Relaxed structures from a DFT study of these cases:
- a 2-atom Pt cluster on bare β-Si3N4(0001)
- a single Pt adatom on bare β-Si3N4(0001)
- a 3-atom Pt cluster on bare β-Si3N4(0001)
- a 4-atom Pt cluster on bare β-Si3N4(0001)
- a 5-atom Pt cluster on bare β-Si3N4(0001)
- a 6-atom Pt cluster on bare β-Si3N4(0001)

They can include metastable forms and reference structures, such as a clean host or a free molecule. Learned potentials proposed many of the starting structures, and made any amorphous part.

A slab (H18N60Pt4Si45, net moment 2 μB), relaxed in r2SCAN+rVV10 with the first 60 atoms held:
127
Lattice="13.1581 0 0 -6.5791 11.3953 0 0 0 25.8" pbc="T T F"
H 10.907 0.976 2
H 6.859 1.36 2
H 1.971 1.461 2
H 4.328 4.775 2
H 0.28 5.159 2
H 8.55 5.26 2
H -2.251 8.573 2
H 6.859 8.957 2
H 1.971 9.058 2
H 4.547 1.866 2.36
H -0.658 2.726 2.36
H 9.269 3.005 2.36
H -2.032 5.664 2.36
H 5.922 6.525 2.36
H 2.69 6.803 2.36
H 4.547 9.463 2.36
H -0.657 10.323 2.36
H -3.889 10.601 2.36
N 8.772 0 3.197
Si 10.487 0.212 3.197
Si 7.731 1.379 3.197
Si 1.52 2.207 3.197
N -0.204 2.392 3.197
N 4.609 2.426 3.197
N 8.752 2.779 3.197
N 2.193 3.798 3.197
Si 3.908 4.011 3.197
Si 1.152 5.177 3.197
Si 8.099 6.006 3.197
N -1.97 6.225 3.197
N 6.376 6.19 3.197
N 2.173 6.577 3.197
N -4.386 7.597 3.197
Si -2.672 7.809 3.197
Si 7.731 8.975 3.197
Si 1.52 9.804 3.197
N -0.204 9.989 3.197
N 4.609 10.023 3.197
N -4.406 10.375 3.197
N 4.386 0 4.649
N 10.985 1.02 4.649
N 1.97 1.372 4.649
N 6.782 1.406 4.649
Si 5.059 1.591 4.649
Si -1.152 2.42 4.649
Si 9.251 3.586 4.649
N -2.193 3.798 4.649
N 4.406 4.818 4.649
N 0.203 5.205 4.649
N 8.549 5.171 4.649
Si -1.52 5.39 4.649
Si 5.427 6.218 4.649
Si 2.672 7.384 4.649
N 4.386 7.597 4.649
N -2.173 8.617 4.649
N 1.97 8.969 4.649
N 6.782 9.003 4.649
Si 5.059 9.188 4.649
Si -1.152 10.017 4.649
Si -3.908 11.183 4.649
Si 10.498 0.199 6.077
Si 7.749 1.4 6.087
Si 1.502 2.203 6.078
N -0.223 2.348 6.111
N 4.616 2.406 6.102
N 8.766 2.798 6.107
N 2.193 3.801 6.126
Si 3.92 3.99 6.094
Si 1.168 5.204 6.076
Si 8.075 6.011 6.094
N -1.91 6.21 6.123
N 6.355 6.197 6.099
N 2.15 6.627 6.116
N -4.376 7.599 6.123
Si -2.648 7.775 6.079
Si 7.74 8.991 6.074
Si 1.479 9.804 6.075
N -0.243 9.947 6.121
N 4.658 10.033 6.108
N -4.435 10.413 6.106
N 2.191 11.389 6.126
N 2.067 1.43 7.547
N 6.792 1.371 7.518
Si 5.06 1.523 7.544
N 4.402 4.804 7.535
N 8.556 5.204 7.537
N 4.346 7.632 7.547
N 6.793 8.894 7.538
N 10.884 1.067 7.556
Si -1.136 2.41 7.641
Si 9.288 3.629 7.57
N -2.164 3.801 7.6
N 0.273 5.133 7.569
Si 5.37 6.261 7.554
Si 2.644 7.429 7.637
N -2.251 8.587 7.573
N 1.972 9.044 7.567
Si 5.068 9.198 7.627
Si -1.19 9.972 7.643
Si -3.932 11.166 7.636
N -2.213 11.355 7.579
Si -1.461 5.382 7.655
Si 10.388 0.002 8.778
Si 1.423 2.403 8.78
Si 1.45 5.236 8.799
Si -2.753 7.512 8.804
Si 7.954 8.946 8.78
Si 1.32 10.005 8.805
Si 7.66 1.476 9.014
N -0.165 2.416 9.014
N 4.644 2.351 9.004
N 8.706 2.84 8.996
Si 4.107 3.987 9.044
Si 7.952 5.859 9.038
N 6.292 6.332 8.994
N 4.585 10.015 9.016
N -4.404 10.322 9.01
N -1.914 6.173 9.061
N 2.227 6.617 9.051
N -0.267 10.042 9.058
N 8.73 0.058 9.264
N 2.313 3.805 9.264
N 8.742 7.486 9.271
Pt 7.638 3.922 10.304
Pt 5.881 1.791 10.484
Pt 5.447 5.184 10.462
Pt 6.017 3.515 12.337

A slab (H18N60Pt4Si45, net moment 2 μB), relaxed in r2SCAN+rVV10 with the first 60 atoms held:
127
Lattice="13.1581 0 0 -6.5791 11.3953 0 0 0 25.8" pbc="T T F"
H 10.907 0.976 2
H 6.859 1.36 2
H 1.971 1.461 2
H 4.328 4.775 2
H 0.28 5.159 2
H 8.55 5.26 2
H -2.251 8.573 2
H 6.859 8.957 2
H 1.971 9.058 2
H 4.547 1.866 2.36
H -0.658 2.726 2.36
H 9.269 3.005 2.36
H -2.032 5.664 2.36
H 5.922 6.525 2.36
H 2.69 6.803 2.36
H 4.547 9.463 2.36
H -0.657 10.323 2.36
H -3.889 10.601 2.36
N 8.772 0 3.197
Si 10.487 0.212 3.197
Si 7.731 1.379 3.197
Si 1.52 2.207 3.197
N -0.204 2.392 3.197
N 4.609 2.426 3.197
N 8.752 2.779 3.197
N 2.193 3.798 3.197
Si 3.908 4.011 3.197
Si 1.152 5.177 3.197
Si 8.099 6.006 3.197
N -1.97 6.225 3.197
N 6.376 6.19 3.197
N 2.173 6.577 3.197
N -4.386 7.597 3.197
Si -2.672 7.809 3.197
Si 7.731 8.975 3.197
Si 1.52 9.804 3.197
N -0.204 9.989 3.197
N 4.609 10.023 3.197
N -4.406 10.375 3.197
N 4.386 0 4.649
N 10.985 1.02 4.649
N 1.97 1.372 4.649
N 6.782 1.406 4.649
Si 5.059 1.591 4.649
Si -1.152 2.42 4.649
Si 9.251 3.586 4.649
N -2.193 3.798 4.649
N 4.406 4.818 4.649
N 0.203 5.205 4.649
N 8.549 5.171 4.649
Si -1.52 5.39 4.649
Si 5.427 6.218 4.649
Si 2.672 7.384 4.649
N 4.386 7.597 4.649
N -2.173 8.617 4.649
N 1.97 8.969 4.649
N 6.782 9.003 4.649
Si 5.059 9.188 4.649
Si -1.152 10.017 4.649
Si -3.908 11.183 4.649
Si 10.497 0.2 6.077
Si 7.747 1.399 6.09
Si 1.503 2.204 6.077
N -0.221 2.345 6.109
N 4.616 2.405 6.103
N 8.767 2.796 6.102
N 2.189 3.803 6.124
Si 3.917 3.987 6.091
Si 1.171 5.21 6.076
Si 8.073 6.01 6.091
N -1.913 6.214 6.12
N 6.353 6.194 6.102
N 2.155 6.632 6.12
N -4.381 7.598 6.124
Si -2.652 7.777 6.076
Si 7.736 8.991 6.077
Si 1.481 9.804 6.076
N -0.242 9.945 6.12
N 4.659 10.032 6.109
N -4.439 10.414 6.109
N 2.191 11.39 6.124
N 10.881 1.074 7.549
N 2.068 1.435 7.55
N 6.797 1.383 7.527
N 4.378 4.817 7.527
N 8.562 5.196 7.527
N 6.788 8.886 7.55
Si 5.065 1.525 7.554
Si -1.135 2.409 7.635
Si 9.305 3.623 7.555
N -2.151 3.806 7.577
N 0.271 5.147 7.568
Si -1.462 5.385 7.645
Si 5.367 6.247 7.554
Si 2.646 7.437 7.645
N 4.358 7.63 7.578
N -2.258 8.588 7.568
N 1.987 9.057 7.568
Si 5.06 9.208 7.636
Si -1.185 9.969 7.645
Si -3.926 11.174 7.636
N -2.208 11.355 7.578
Si 10.362 0.024 8.779
Si 1.418 2.41 8.779
Si 1.442 5.249 8.801
Si -2.755 7.522 8.802
Si 7.956 8.961 8.779
Si 1.312 10.021 8.801
Si 7.651 1.54 9.03
N -0.17 2.42 9.012
N 4.648 2.366 8.997
N 8.789 2.84 8.997
Si 4.086 4.002 9.032
Si 8.001 5.855 9.031
N 6.304 6.189 8.997
N 4.569 10.04 9.012
N -4.399 10.331 9.012
N -1.944 6.163 9.055
N 2.214 6.63 9.055
N -0.27 9.997 9.055
N 8.703 0.085 9.266
N 2.3 3.816 9.266
N 8.733 7.494 9.266
Pt 6.02 2.378 10.487
Pt 8.099 4.026 10.489
Pt 5.628 4.995 10.486
Pt 6.581 3.8 12.57

A slab (H18N60Pt4Si45), relaxed in PBEsol with the first 60 atoms held:
127
Lattice="13.1581 0 0 -6.5791 11.3953 0 0 0 25.8" pbc="T T F"
H 10.907 0.976 2
H 6.859 1.36 2
H 1.971 1.461 2
H 4.328 4.775 2
H 0.28 5.159 2
H 8.55 5.26 2
H -2.251 8.573 2
H 6.859 8.957 2
H 1.971 9.058 2
H 4.547 1.866 2.36
H -0.658 2.726 2.36
H 9.269 3.005 2.36
H -2.032 5.664 2.36
H 5.922 6.525 2.36
H 2.69 6.803 2.36
H 4.547 9.463 2.36
H -0.657 10.323 2.36
H -3.889 10.601 2.36
N 8.772 0 3.197
Si 10.487 0.212 3.197
Si 7.731 1.379 3.197
Si 1.52 2.207 3.197
N -0.204 2.392 3.197
N 4.609 2.426 3.197
N 8.752 2.779 3.197
N 2.193 3.798 3.197
Si 3.908 4.011 3.197
Si 1.152 5.177 3.197
Si 8.099 6.006 3.197
N -1.97 6.225 3.197
N 6.376 6.19 3.197
N 2.173 6.577 3.197
N -4.386 7.597 3.197
Si -2.672 7.809 3.197
Si 7.731 8.975 3.197
Si 1.52 9.804 3.197
N -0.204 9.989 3.197
N 4.609 10.023 3.197
N -4.406 10.375 3.197
N 4.386 0 4.649
N 10.985 1.02 4.649
N 1.97 1.372 4.649
N 6.782 1.406 4.649
Si 5.059 1.591 4.649
Si -1.152 2.42 4.649
Si 9.251 3.586 4.649
N -2.193 3.798 4.649
N 4.406 4.818 4.649
N 0.203 5.205 4.649
N 8.549 5.171 4.649
Si -1.52 5.39 4.649
Si 5.427 6.218 4.649
Si 2.672 7.384 4.649
N 4.386 7.597 4.649
N -2.173 8.617 4.649
N 1.97 8.969 4.649
N 6.782 9.003 4.649
Si 5.059 9.188 4.649
Si -1.152 10.017 4.649
Si -3.908 11.183 4.649
Si 10.512 0.178 6.081
Si 7.771 1.392 6.066
Si 1.478 2.213 6.078
N -0.245 2.344 6.131
N 4.625 2.447 6.103
N 8.74 2.816 6.106
N 2.181 3.801 6.133
Si 3.899 4.015 6.084
Si 1.155 5.206 6.098
Si 8.088 5.992 6.094
N 6.355 6.146 6.123
N -1.959 6.2 6.12
N 2.178 6.602 6.126
Si -2.65 7.787 6.11
Si 7.729 8.991 6.088
Si 1.513 9.808 6.106
N -0.221 9.989 6.113
N 4.668 10.002 6.128
N -4.448 10.42 6.114
N 2.214 11.385 6.104
N -4.383 7.602 6.156
N 4.313 0.041 7.489
N 6.795 1.307 7.46
N 0.2 5.133 7.529
Si -1.236 10.073 7.525
N 10.887 1.004 7.566
N 1.998 1.456 7.574
Si 5.1 1.596 7.558
N 10.926 3.744 7.626
N 4.331 4.82 7.589
N 8.665 5.218 7.556
Si -1.536 5.303 7.575
Si 2.666 7.413 7.634
N 4.39 7.586 7.621
N -2.143 8.595 7.568
N 6.831 8.934 7.588
N 1.952 9.015 7.571
Si -3.967 11.215 7.624
Si -1.195 2.368 7.659
Si 9.195 3.52 7.679
Si 5.445 6.212 7.661
Si 5.08 9.183 7.673
Si 1.299 2.396 8.808
Si 3.83 3.789 8.841
Si 8.009 6.183 8.793
Si -5.128 9.011 8.805
Si 3.757 11.338 8.79
Si 7.7 1.377 8.982
N 8.648 2.722 9.039
Si 1.093 5.27 9.021
N 6.414 6.221 9.043
N -0.284 2.393 9.091
N 4.712 2.416 9.095
N -1.947 6.147 9.063
N 2.117 6.622 9.07
Si -2.459 7.812 9.112
Si 1.42 9.693 9.109
N 4.6 9.986 9.067
N -0.342 10.3 9.109
N -4.326 10.398 9.063
N 2.167 3.813 9.304
N -4.26 7.591 9.296
N 2.121 11.32 9.285
Pt 5.637 0.704 9.898
Pt 0.694 7.773 10.078
Pt -0.688 5.554 10.423
Pt -1.355 9.297 10.467

A slab (H18N60Pt4Si45), relaxed in rev-vdW-DF2 with the first 60 atoms held:
127
Lattice="13.1581 0 0 -6.5791 11.3953 0 0 0 25.8" pbc="T T F"
H 10.907 0.976 2
H 6.859 1.36 2
H 1.971 1.461 2
H 4.328 4.775 2
H 0.28 5.159 2
H 8.55 5.26 2
H -2.251 8.573 2
H 6.859 8.957 2
H 1.971 9.058 2
H 4.547 1.866 2.36
H -0.658 2.726 2.36
H 9.269 3.005 2.36
H -2.032 5.664 2.36
H 5.922 6.525 2.36
H 2.69 6.803 2.36
H 4.547 9.463 2.36
H -0.657 10.323 2.36
H -3.889 10.601 2.36
N 8.772 0 3.197
Si 10.487 0.212 3.197
Si 7.731 1.379 3.197
Si 1.52 2.207 3.197
N -0.204 2.392 3.197
N 4.609 2.426 3.197
N 8.752 2.779 3.197
N 2.193 3.798 3.197
Si 3.908 4.011 3.197
Si 1.152 5.177 3.197
Si 8.099 6.006 3.197
N -1.97 6.225 3.197
N 6.376 6.19 3.197
N 2.173 6.577 3.197
N -4.386 7.597 3.197
Si -2.672 7.809 3.197
Si 7.731 8.975 3.197
Si 1.52 9.804 3.197
N -0.204 9.989 3.197
N 4.609 10.023 3.197
N -4.406 10.375 3.197
N 4.386 0 4.649
N 10.985 1.02 4.649
N 1.97 1.372 4.649
N 6.782 1.406 4.649
Si 5.059 1.591 4.649
Si -1.152 2.42 4.649
Si 9.251 3.586 4.649
N -2.193 3.798 4.649
N 4.406 4.818 4.649
N 0.203 5.205 4.649
N 8.549 5.171 4.649
Si -1.52 5.39 4.649
Si 5.427 6.218 4.649
Si 2.672 7.384 4.649
N 4.386 7.597 4.649
N -2.173 8.617 4.649
N 1.97 8.969 4.649
N 6.782 9.003 4.649
Si 5.059 9.188 4.649
Si -1.152 10.017 4.649
Si -3.908 11.183 4.649
Si 10.511 0.178 6.087
Si 7.767 1.393 6.074
Si 1.478 2.212 6.084
N -0.246 2.345 6.136
N 4.628 2.446 6.108
N 8.74 2.817 6.113
N 2.18 3.801 6.134
Si 3.9 4.013 6.088
Si 1.153 5.207 6.104
Si 8.088 5.993 6.099
N 6.353 6.147 6.129
N -1.955 6.2 6.126
N 2.177 6.605 6.13
Si -2.647 7.788 6.117
Si 7.732 8.992 6.093
Si 1.511 9.803 6.115
N -0.225 9.987 6.121
N 4.667 10.001 6.133
N -4.443 10.42 6.121
N 2.211 11.383 6.107
N -4.38 7.602 6.154
N 4.32 0.042 7.509
N 6.801 1.308 7.479
N 0.206 5.136 7.544
Si -1.233 10.069 7.542
N 10.888 1 7.576
N 1.995 1.454 7.582
Si 5.105 1.6 7.569
N 10.93 3.745 7.633
N 4.324 4.82 7.596
N 8.657 5.223 7.569
Si -1.53 5.306 7.584
Si 2.665 7.411 7.644
N 4.389 7.589 7.627
N -2.144 8.591 7.587
N 6.834 8.935 7.596
N 1.943 9.012 7.587
Si -3.964 11.217 7.635
Si -1.196 2.364 7.668
Si 9.195 3.528 7.689
Si 5.438 6.208 7.67
Si 5.086 9.184 7.682
Si 1.306 2.37 8.844
Si 8 6.165 8.828
Si -5.149 9.019 8.839
Si 3.778 11.347 8.825
Si 3.839 3.808 8.873
Si 7.706 1.388 9.007
Si 1.095 5.263 9.043
N -0.283 2.384 9.104
N 4.709 2.422 9.1
N 8.652 2.736 9.058
N -1.948 6.146 9.077
N 6.401 6.212 9.062
N 2.133 6.606 9.083
Si -2.471 7.806 9.133
Si 1.427 9.694 9.134
N 4.613 9.985 9.083
N -0.34 10.288 9.134
N -4.33 10.402 9.078
N 2.168 3.803 9.319
N -4.277 7.59 9.311
N 2.132 11.325 9.297
Pt 5.653 0.714 9.958
Pt 0.731 7.775 10.142
Pt -0.691 5.523 10.459
Pt -1.367 9.28 10.513

A slab (H18N60Pt4Si45), relaxed in PBEsol with the first 60 atoms held:
127
Lattice="13.1581 0 0 -6.5791 11.3953 0 0 0 25.8" pbc="T T F"
H 10.907 0.976 2
H 6.859 1.36 2
H 1.971 1.461 2
H 4.328 4.775 2
H 0.28 5.159 2
H 8.55 5.26 2
H -2.251 8.573 2
H 6.859 8.957 2
H 1.971 9.058 2
H 4.547 1.866 2.36
H -0.658 2.726 2.36
H 9.269 3.005 2.36
H -2.032 5.664 2.36
H 5.922 6.525 2.36
H 2.69 6.803 2.36
H 4.547 9.463 2.36
H -0.657 10.323 2.36
H -3.889 10.601 2.36
N 8.772 0 3.197
Si 10.487 0.212 3.197
Si 7.731 1.379 3.197
Si 1.52 2.207 3.197
N -0.204 2.392 3.197
N 4.609 2.426 3.197
N 8.752 2.779 3.197
N 2.193 3.798 3.197
Si 3.908 4.011 3.197
Si 1.152 5.177 3.197
Si 8.099 6.006 3.197
N -1.97 6.225 3.197
N 6.376 6.19 3.197
N 2.173 6.577 3.197
N -4.386 7.597 3.197
Si -2.672 7.809 3.197
Si 7.731 8.975 3.197
Si 1.52 9.804 3.197
N -0.204 9.989 3.197
N 4.609 10.023 3.197
N -4.406 10.375 3.197
N 4.386 0 4.649
N 10.985 1.02 4.649
N 1.97 1.372 4.649
N 6.782 1.406 4.649
Si 5.059 1.591 4.649
Si -1.152 2.42 4.649
Si 9.251 3.586 4.649
N -2.193 3.798 4.649
N 4.406 4.818 4.649
N 0.203 5.205 4.649
N 8.549 5.171 4.649
Si -1.52 5.39 4.649
Si 5.427 6.218 4.649
Si 2.672 7.384 4.649
N 4.386 7.597 4.649
N -2.173 8.617 4.649
N 1.97 8.969 4.649
N 6.782 9.003 4.649
Si 5.059 9.188 4.649
Si -1.152 10.017 4.649
Si -3.908 11.183 4.649
Si 10.498 0.206 6.086
Si 7.742 1.395 6.097
Si 1.508 2.202 6.086
N -0.222 2.349 6.119
N 4.615 2.407 6.107
N 8.761 2.798 6.114
N 2.193 3.804 6.143
Si 3.923 3.994 6.103
Si 1.163 5.204 6.085
Si 8.081 6.01 6.101
N -1.91 6.208 6.131
N 6.359 6.197 6.103
N 2.149 6.626 6.121
N -4.377 7.6 6.132
Si -2.649 7.779 6.086
Si 7.736 8.989 6.081
Si 1.484 9.8 6.083
N -0.241 9.943 6.126
N 4.661 10.039 6.112
N -4.439 10.414 6.112
N 2.193 11.388 6.14
N 6.783 1.357 7.526
N 4.408 4.812 7.547
N 4.348 7.635 7.55
N 6.784 8.889 7.548
N 10.876 1.082 7.569
N 2.084 1.428 7.554
Si 5.051 1.522 7.561
Si 9.281 3.625 7.58
N -2.168 3.8 7.627
N 0.268 5.136 7.583
N 8.564 5.21 7.55
Si 5.38 6.267 7.563
Si 2.648 7.42 7.644
N -2.257 8.594 7.577
N 1.984 9.039 7.574
Si 5.057 9.208 7.636
Si -3.93 11.155 7.647
N -2.212 11.348 7.591
Si -1.126 2.415 7.655
Si -1.471 5.391 7.672
Si -1.177 9.969 7.655
Si 10.364 0.002 8.783
Si 1.44 2.405 8.79
Si 1.46 5.225 8.809
Si -2.757 7.521 8.814
Si 7.952 8.95 8.79
Si 1.32 10.001 8.816
N -0.155 2.429 9.037
N 4.655 2.353 9.03
N 8.643 2.858 9.017
N 6.29 6.342 9.021
N 4.571 10.014 9.038
N -4.407 10.332 9.038
Si 7.588 1.452 9.062
Si 4.123 4 9.064
Si 7.968 5.872 9.063
N -1.921 6.174 9.091
N 2.251 6.609 9.075
N -0.27 10.004 9.082
N 8.712 0.063 9.296
N 2.331 3.804 9.298
N 8.74 7.498 9.302
Pt 7.622 3.926 10.315
Pt 5.907 1.984 10.541
Pt 5.477 5.202 10.497
Pt 6.164 3.717 12.452

A slab (H18N60Pt4Si45), relaxed in rev-vdW-DF2 with the first 60 atoms held:
127
Lattice="13.1581 0 0 -6.5791 11.3953 0 0 0 25.8" pbc="T T F"
H 10.907 0.976 2
H 6.859 1.36 2
H 1.971 1.461 2
H 4.328 4.775 2
H 0.28 5.159 2
H 8.55 5.26 2
H -2.251 8.573 2
H 6.859 8.957 2
H 1.971 9.058 2
H 4.547 1.866 2.36
H -0.658 2.726 2.36
H 9.269 3.005 2.36
H -2.032 5.664 2.36
H 5.922 6.525 2.36
H 2.69 6.803 2.36
H 4.547 9.463 2.36
H -0.657 10.323 2.36
H -3.889 10.601 2.36
N 8.772 0 3.197
Si 10.487 0.212 3.197
Si 7.731 1.379 3.197
Si 1.52 2.207 3.197
N -0.204 2.392 3.197
N 4.609 2.426 3.197
N 8.752 2.779 3.197
N 2.193 3.798 3.197
Si 3.908 4.011 3.197
Si 1.152 5.177 3.197
Si 8.099 6.006 3.197
N -1.97 6.225 3.197
N 6.376 6.19 3.197
N 2.173 6.577 3.197
N -4.386 7.597 3.197
Si -2.672 7.809 3.197
Si 7.731 8.975 3.197
Si 1.52 9.804 3.197
N -0.204 9.989 3.197
N 4.609 10.023 3.197
N -4.406 10.375 3.197
N 4.386 0 4.649
N 10.985 1.02 4.649
N 1.97 1.372 4.649
N 6.782 1.406 4.649
Si 5.059 1.591 4.649
Si -1.152 2.42 4.649
Si 9.251 3.586 4.649
N -2.193 3.798 4.649
N 4.406 4.818 4.649
N 0.203 5.205 4.649
N 8.549 5.171 4.649
Si -1.52 5.39 4.649
Si 5.427 6.218 4.649
Si 2.672 7.384 4.649
N 4.386 7.597 4.649
N -2.173 8.617 4.649
N 1.97 8.969 4.649
N 6.782 9.003 4.649
Si 5.059 9.188 4.649
Si -1.152 10.017 4.649
Si -3.908 11.183 4.649
Si 10.499 0.204 6.091
Si 7.742 1.398 6.102
Si 1.506 2.202 6.092
N -0.225 2.348 6.126
N 4.619 2.406 6.114
N 8.761 2.801 6.12
N 2.194 3.803 6.142
Si 3.926 3.994 6.109
Si 1.164 5.204 6.091
Si 8.079 6.007 6.107
N -1.91 6.207 6.137
N 6.356 6.195 6.109
N 2.15 6.627 6.127
N -4.377 7.599 6.133
Si -2.648 7.779 6.092
Si 7.737 8.991 6.087
Si 1.483 9.8 6.089
N -0.243 9.945 6.132
N 4.662 10.035 6.119
N -4.436 10.416 6.119
N 2.192 11.389 6.138
N 6.79 1.36 7.54
N 10.878 1.071 7.581
N 2.075 1.433 7.568
Si 5.057 1.528 7.573
Si 9.277 3.625 7.594
N -2.17 3.8 7.632
N 4.408 4.806 7.563
N 0.27 5.137 7.593
N 8.557 5.211 7.565
Si 5.38 6.263 7.574
N 4.348 7.633 7.558
N -2.256 8.591 7.589
N 6.792 8.895 7.56
N 1.979 9.04 7.585
Si 5.065 9.205 7.647
N -2.21 11.353 7.601
Si -1.132 2.409 7.666
Si -1.467 5.389 7.681
Si 2.645 7.423 7.653
Si -1.18 9.969 7.665
Si -3.932 11.164 7.658
Si 10.384 0.005 8.82
Si 1.433 2.391 8.826
Si 1.441 5.233 8.845
Si -2.743 7.531 8.849
Si 7.942 8.96 8.826
Si 1.324 9.982 8.85
N 4.657 2.355 9.048
N 8.657 2.852 9.037
N 6.291 6.349 9.033
Si 7.607 1.451 9.073
N -0.167 2.423 9.056
Si 4.117 4 9.087
Si 7.965 5.874 9.083
N -1.917 6.171 9.105
N 2.246 6.615 9.091
N -0.272 10.007 9.097
N 4.581 10.006 9.057
N -4.403 10.34 9.056
N 8.721 0.052 9.311
N 2.319 3.805 9.313
N 8.745 7.503 9.319
Pt 7.623 3.933 10.354
Pt 5.447 5.222 10.533
Pt 5.905 1.917 10.572
Pt 6.099 3.684 12.489

A slab (H18N60Pt5Si45, net moment 2 μB), relaxed in r2SCAN+rVV10 with the first 60 atoms held:
128
Lattice="13.1581 0 0 -6.5791 11.3953 0 0 0 25.8" pbc="T T F"
H 10.907 0.976 2
H 6.859 1.36 2
H 1.971 1.461 2
H 4.328 4.775 2
H 0.28 5.159 2
H 8.55 5.26 2
H -2.251 8.573 2
H 6.859 8.957 2
H 1.971 9.058 2
H 4.547 1.866 2.36
H -0.658 2.726 2.36
H 9.269 3.005 2.36
H -2.032 5.664 2.36
H 5.922 6.525 2.36
H 2.69 6.803 2.36
H 4.547 9.463 2.36
H -0.657 10.323 2.36
H -3.889 10.601 2.36
N 8.772 0 3.197
Si 10.487 0.212 3.197
Si 7.731 1.379 3.197
Si 1.52 2.207 3.197
N -0.204 2.392 3.197
N 4.609 2.426 3.197
N 8.752 2.779 3.197
N 2.193 3.798 3.197
Si 3.908 4.011 3.197
Si 1.152 5.177 3.197
Si 8.099 6.006 3.197
N -1.97 6.225 3.197
N 6.376 6.19 3.197
N 2.173 6.577 3.197
N -4.386 7.597 3.197
Si -2.672 7.809 3.197
Si 7.731 8.975 3.197
Si 1.52 9.804 3.197
N -0.204 9.989 3.197
N 4.609 10.023 3.197
N -4.406 10.375 3.197
N 4.386 0 4.649
N 10.985 1.02 4.649
N 1.97 1.372 4.649
N 6.782 1.406 4.649
Si 5.059 1.591 4.649
Si -1.152 2.42 4.649
Si 9.251 3.586 4.649
N -2.193 3.798 4.649
N 4.406 4.818 4.649
N 0.203 5.205 4.649
N 8.549 5.171 4.649
Si -1.52 5.39 4.649
Si 5.427 6.218 4.649
Si 2.672 7.384 4.649
N 4.386 7.597 4.649
N -2.173 8.617 4.649
N 1.97 8.969 4.649
N 6.782 9.003 4.649
Si 5.059 9.188 4.649
Si -1.152 10.017 4.649
Si -3.908 11.183 4.649
N 8.762 0.005 6.122
Si 10.482 0.21 6.077
Si 7.735 1.405 6.098
Si 1.506 2.193 6.088
N -0.224 2.342 6.115
N 4.625 2.401 6.113
N 8.768 2.794 6.108
N 2.193 3.801 6.136
Si 3.924 3.98 6.097
Si 1.16 5.2 6.079
Si 8.077 6.011 6.092
N -1.918 6.207 6.118
N 6.354 6.194 6.097
N 2.137 6.629 6.111
N -4.371 7.585 6.106
Si -2.651 7.777 6.075
Si 7.765 8.995 6.069
Si 1.475 9.815 6.071
N -0.247 9.955 6.125
N 4.619 10.036 6.094
N -4.416 10.414 6.106
N 6.799 1.368 7.546
N 4.404 4.82 7.538
N 8.487 5.177 7.548
Si 5.342 6.264 7.503
N 4.322 7.633 7.502
N 6.787 8.91 7.459
Si 5.095 9.187 7.545
N 10.924 0.999 7.586
N 2.067 1.429 7.563
Si 5.057 1.523 7.582
Si -1.135 2.401 7.648
Si 9.287 3.618 7.575
N -2.163 3.796 7.576
N 0.262 5.149 7.574
Si -1.478 5.385 7.648
Si 2.612 7.44 7.619
N -2.265 8.6 7.556
N 2.002 9.075 7.563
N -2.23 11.358 7.632
Si -1.199 9.975 7.655
Si -3.963 11.131 7.677
Si 1.423 2.414 8.784
Si 1.438 5.256 8.803
Si -2.806 7.548 8.781
Si 1.299 10.01 8.801
Si 3.825 11.361 8.828
Si 7.67 1.544 9.047
N -0.167 2.434 9.021
N 4.683 2.422 9.01
N 8.831 2.808 9.011
N -1.993 6.18 9.03
N 6.265 6.367 9.028
N 2.213 6.644 9.041
Si 7.688 8.956 8.971
N -4.513 10.289 9.008
Si 4.094 4.049 9.073
Si 8.027 5.893 9.064
N -0.276 9.983 9.061
N 4.678 9.967 9.062
N 8.71 7.509 9.248
N 8.74 0.039 9.283
N 2.302 3.831 9.27
Pt 5.657 8.151 9.924
Pt 6.075 2.544 10.46
Pt 8.179 4.072 10.503
Pt 5.594 5.168 10.515
Pt 6.571 3.952 12.553
